Relaxed point defects in Ca2GeS4 (Pnma)

Each is one defect in a periodic cell, named by the atoms that it adds and removes. Nearby atoms may have rearranged, and its site needn't be the most stable one. Unless it was free, the lattice is the bulk crystal's, which may come from another functional.

Ca in place of one S atom (Ca17Ge8S31, charge -1, atomic moments summing to 0.7 μB), loosely relaxed in r2SCAN:
56
Lattice="0 8.2069 -6.3216 0 8.2069 6.3216 13.7189 0 0" pbc="T T T"
Ca 3.743 8.575 -5.415
S 9.044 8.452 -4.823
S 12.524 6.171 -4.721
S 12.705 10.259 -4.604
Ge 1.21 10.028 -3.764
Ca 2.971 5.919 -3.198
Ca 6.928 12.203 -3.151
Ca 6.746 8.163 -3.135
Ca 10.563 10.189 -3.021
S 3.986 8.465 -2.707
Ge 12.436 6.098 -2.517
S 11.435 4.31 -1.638
S 4.701 4.738 -1.638
S 0.757 6.08 -1.604
S 7.826 6.106 -1.634
S 11.407 7.838 -1.6
S 8.098 10.161 -1.638
S 4.585 12.479 -1.582
S 11.387 12.597 -1.588
S 0.973 10.198 -1.479
S 7.735 14.27 -1.487
S 1.926 1.927 -0.673
Ge 5.648 14.207 -0.713
Ge 5.71 6.63 -0.592
Ca 3.585 10.048 -0.387
Ca 13.519 0.178 0.002
Ca 13.678 4.024 0.137
Ca 9.942 6.077 0.05
Ca 13.684 8.193 0.126
Ca 13.717 12.239 0.081
Ca 9.994 14.318 0.172
Ge 8.127 1.988 0.466
Ca 3.914 3.718 0.616
Ge 8.055 10.183 0.561
S 6.025 2.009 1.325
S 9.142 3.704 1.449
S 5.989 10.182 1.375
S 9.129 8.445 1.46
S 2.413 11.931 1.525
S 9.11 11.938 1.46
S 5.427 14.378 1.474
S 12.349 6.147 1.617
S 2.384 8.387 1.574
S 5.52 5.855 1.683
S 13.029 10.225 1.905
S 1.8 4.077 2.162
Ge 1.501 10.189 2.733
Ca 6.824 8.063 3.042
Ca 6.834 12.301 3.114
Ca 3.048 6.233 3.228
Ca 10.595 10.219 3.18
Ge 12.4 6.15 3.814
S 8.106 10.17 4.6
S 11.292 7.893 4.698
S 0.706 6.287 4.784
S 4.662 7.833 4.784

Ca in place of one S atom (Ca17Ge8S31, charge -3, atomic moments summing to 0.7 μB), loosely relaxed in r2SCAN:
56
Lattice="0 8.2069 -6.3216 0 8.2069 6.3216 13.7189 0 0" pbc="T T T"
S 2.623 8.161 -5.271
S 12.378 6.209 -4.75
S 9.264 8.592 -4.826
S 13.12 10.262 -4.637
S 5.911 6.508 -4.482
Ca 4.262 9.895 -3.891
Ge 1.471 10.187 -3.612
Ca 3.334 6.224 -3.388
Ca 6.919 4.173 -3.19
Ca 10.771 10.302 -3.191
Ca 7.124 12.438 -3.044
Ca 7.335 8.132 -2.903
Ge 12.47 6.193 -2.55
S 4.624 11.873 -2.138
S 0.844 6.248 -1.771
S 4.617 4.346 -1.698
S 4.63 8.204 -1.72
S 11.368 12.662 -1.651
S 11.492 4.439 -1.579
S 11.363 7.904 -1.64
S 8.383 10.342 -1.581
S 8.089 2.102 -1.511
S 7.783 6.024 -1.341
S 0.998 10.366 -1.281
S 7.565 14.436 -1.328
Ca 3.408 2.024 -0.804
Ge 5.595 6.158 -0.572
Ge 5.318 14.36 -0.46
Ca 3.615 10.284 -0.134
Ca 0.131 4.165 0.034
Ca 13.657 8.254 -0.007
Ca 0.092 16.349 0.027
Ca 13.615 12.364 0.074
Ca 9.876 14.444 0.094
Ca 10.01 6.122 0.202
Ge 8.22 10.308 0.624
Ge 7.807 2.066 0.771
S 2.572 3.836 1.236
S 6.131 10.315 1.386
S 9.216 3.788 1.52
S 12.492 6.157 1.563
S 9.246 8.555 1.557
S 9.273 12.036 1.569
S 5.789 6.105 1.713
S 2.205 8.469 1.661
S 12.745 10.267 1.686
S 2.217 12.026 1.702
Ge 1.119 10.233 2.464
Ca 3.338 5.916 3.024
Ca 6.928 8.243 3.221
Ca 10.555 10.285 3.437
Ge 12.493 6.15 3.767
S 4.589 8.062 4.491
S 0.845 6.1 4.581
S 11.474 7.901 4.707
S 0.879 10.255 4.651

Ca in place of one Ge atom (Ca17Ge7S32, charge -2), loosely relaxed in r2SCAN:
56
Lattice="0 8.2069 -6.3216 0 8.2069 6.3216 13.7189 0 0" pbc="T T T"
S 2.413 8.232 -4.965
S 9.09 8.489 -4.818
S 5.661 6.144 -4.723
Ca 1.253 10.265 -3.677
Ca 3.123 6.231 -3.313
Ca 6.819 8.225 -3.156
Ca 10.657 10.261 -3.181
Ca 6.819 12.291 -3.155
Ge 12.432 6.213 -2.569
S 11.382 4.464 -1.662
S 0.771 6.207 -1.731
S 4.628 4.398 -1.581
S 11.401 7.954 -1.624
S 8.155 10.259 -1.627
S 11.404 12.566 -1.624
S 1.24 2.05 -1.513
S 7.674 6.186 -1.474
S 4.561 7.913 -1.474
S 4.561 12.603 -1.474
S 7.674 14.333 -1.473
S 1.252 10.258 -1.109
Ge 5.599 6.134 -0.603
Ge 5.599 14.381 -0.603
Ca 3.665 2.05 -0.095
Ca 0.009 4.12 -0.005
Ca 3.678 10.257 0.021
Ca 0.01 16.4 0.002
Ca 9.979 6.166 0.092
Ca 0.024 8.213 0.1
Ca 0.027 12.306 0.1
Ca 9.979 14.355 0.091
Ge 8.094 2.052 0.588
Ge 8.168 10.259 0.571
S 2.414 4.087 1.347
S 6.03 2.051 1.439
S 12.617 2.055 1.361
S 6.113 10.258 1.449
S 9.088 3.824 1.503
S 9.214 8.526 1.517
S 9.214 11.993 1.515
S 12.392 6.142 1.556
S 5.663 6.165 1.598
S 12.391 14.376 1.556
S 2.328 8.491 1.783
S 12.911 10.261 1.824
S 2.33 12.025 1.783
Ge 1.277 10.259 2.638
Ca 3.126 6.08 3.008
Ca 6.904 8.191 3.142
Ca 6.904 12.326 3.141
Ca 10.63 10.261 3.347
Ge 12.434 6.1 3.753
S 0.773 6.104 4.591
S 11.385 7.849 4.66
S 4.625 7.911 4.742
S 8.127 10.259 4.706

Ca in place of one Ge atom (Ca17Ge7S32, charge -1, atomic moments summing to 0.6 μB), loosely relaxed in r2SCAN:
56
Lattice="0 8.2069 -6.3216 0 8.2069 6.3216 13.7189 0 0" pbc="T T T"
S 2.421 8.202 -5.015
S 9.105 8.495 -4.817
S 5.638 6.135 -4.7
Ca 1.353 10.276 -3.654
Ca 3.126 6.192 -3.284
Ca 6.897 4.111 -3.166
Ca 10.66 10.259 -3.167
Ca 6.837 8.225 -3.15
Ca 6.837 12.291 -3.149
Ge 12.423 6.224 -2.59
S 11.376 4.472 -1.684
S 0.768 6.228 -1.75
S 11.402 7.954 -1.626
S 8.159 10.259 -1.623
S 11.403 12.565 -1.627
S 1.273 2.05 -1.516
S 4.59 4.422 -1.524
S 7.656 6.18 -1.457
S 4.549 7.926 -1.484
S 4.549 12.589 -1.484
S 7.653 14.338 -1.456
S 1.251 10.257 -1.105
Ge 5.594 6.172 -0.58
Ge 5.591 14.344 -0.579
Ca 3.718 2.053 -0.136
Ca 13.702 4.113 -0.07
Ca 3.697 10.256 0.023
Ca 9.972 6.167 0.096
Ca 0.005 8.208 0.109
Ca 0.004 12.308 0.109
Ca 9.97 14.352 0.094
Ge 8.098 2.052 0.591
Ge 8.163 10.259 0.576
S 2.429 4.123 1.293
S 6.03 2.051 1.447
S 12.71 2.055 1.41
S 9.105 3.816 1.505
S 12.405 6.109 1.535
S 9.2 8.521 1.523
S 6.107 10.258 1.458
S 9.2 11.997 1.522
S 12.403 14.41 1.534
S 5.642 6.173 1.62
S 2.326 8.492 1.773
S 12.913 10.259 1.831
S 2.326 12.024 1.771
Ge 1.279 10.258 2.629
Ca 3.128 6.12 3.039
Ca 6.895 8.199 3.157
Ca 10.61 10.26 3.331
Ge 12.425 6.088 3.733
S 0.77 6.082 4.575
S 11.377 7.84 4.638
S 8.113 10.259 4.71
S 4.587 7.888 4.801
Ca 13.7 8.199 6.257

Ge in place of one S atom (Ca16Ge9S31, charge -2), relaxed in r2SCAN:
56
Lattice="0 8.2069 -6.3216 0 8.2069 6.3216 13.7189 0 0" pbc="T T T"
Ca 13.696 8.247 -6.215
Ge 2.565 8.322 -4.785
S 9.147 8.523 -4.802
S 12.891 10.318 -4.579
Ge 1.401 10.097 -3.786
Ca 6.919 4.102 -3.161
Ca 3.128 6.012 -3.216
Ca 6.76 8.206 -3.228
Ca 10.64 10.272 -3.076
Ge 12.437 6.142 -2.56
S 0.766 6.125 -1.683
S 11.398 4.393 -1.631
S 4.521 7.877 -1.563
S 11.398 7.898 -1.642
S 8.111 10.236 -1.645
S 11.392 12.645 -1.641
S 1.277 1.989 -1.533
S 4.673 4.387 -1.499
S 7.691 6.214 -1.484
S 1.184 10.364 -1.488
S 4.562 12.607 -1.51
S 7.662 14.344 -1.471
Ge 5.625 6.199 -0.568
Ge 5.593 14.362 -0.591
Ca 3.638 10.228 -0.162
Ca 3.693 2.176 -0.085
Ca 0.023 8.264 -0.049
Ca 0.02 12.359 0.012
Ca 0.008 4.078 0.073
Ca 9.984 6.159 0.099
Ca 9.958 14.38 0.096
Ge 8.14 2.083 0.58
Ge 8.099 10.246 0.555
S 6.066 2.053 1.404
S 6.041 10.26 1.428
S 9.173 3.832 1.527
S 12.429 6.214 1.536
S 9.145 8.511 1.501
S 9.175 11.98 1.472
S 2.285 8.476 1.637
S 2.317 11.978 1.643
S 5.651 14.278 1.606
S 12.371 14.349 1.563
S 2.248 3.909 1.681
S 5.618 6.17 1.655
S 12.896 10.274 1.691
Ge 1.253 10.243 2.582
Ca 6.833 4.092 3.146
Ca 3.094 6.153 3.08
Ca 6.854 8.217 3.172
Ca 10.625 10.253 3.246
Ge 12.439 6.18 3.74
S 0.757 6.226 4.63
S 11.382 7.918 4.68
S 8.173 10.262 4.687
S 4.595 7.913 4.806

Ge in place of one S atom (Ca16Ge9S31, charge -1, atomic moments summing to 0.4 μB), relaxed in r2SCAN:
56
Lattice="0 8.2069 -6.3216 0 8.2069 6.3216 13.7189 0 0" pbc="T T T"
Ca 13.652 8.231 -6.273
Ge 2.543 8.303 -4.784
S 9.153 8.522 -4.812
S 5.617 6.111 -4.708
S 12.906 10.285 -4.594
Ge 1.351 10.13 -3.769
Ca 3.116 5.969 -3.17
Ca 6.804 8.215 -3.21
Ca 10.628 10.267 -3.073
Ge 12.432 6.146 -2.563
S 0.761 6.131 -1.679
S 11.392 4.401 -1.633
S 11.398 7.902 -1.644
S 8.116 10.249 -1.643
S 11.402 12.635 -1.647
S 1.243 2.022 -1.539
S 4.701 4.384 -1.501
S 7.693 6.22 -1.47
S 4.537 7.884 -1.519
S 1.233 10.353 -1.497
S 4.554 12.613 -1.51
S 7.646 14.36 -1.462
Ge 5.64 6.191 -0.581
Ge 5.577 14.371 -0.589
Ca 3.714 2.167 -0.14
Ca 3.681 10.247 -0.118
Ca 0.019 8.258 -0.046
Ca 0.014 12.347 0.013
Ca 13.712 4.096 0.07
Ca 9.989 6.164 0.111
Ca 9.955 14.371 0.091
Ge 8.134 2.072 0.579
Ge 8.114 10.249 0.557
S 6.062 2.063 1.411
S 6.059 10.279 1.436
S 9.16 3.819 1.52
S 12.439 6.205 1.541
S 9.149 8.513 1.507
S 9.194 11.983 1.47
S 5.605 6.18 1.617
S 2.287 8.48 1.649
S 12.388 14.353 1.558
S 2.267 3.868 1.667
S 12.904 10.266 1.702
S 2.307 11.964 1.669
Ge 1.245 10.226 2.584
Ca 3.09 6.139 3.065
Ca 6.941 12.33 3.138
Ca 6.839 4.105 3.151
Ca 6.854 8.226 3.167
Ca 10.615 10.258 3.256
Ge 12.44 6.172 3.74
S 0.765 6.212 4.627
S 11.377 7.909 4.674
S 8.156 10.271 4.696
S 4.573 7.908 4.78
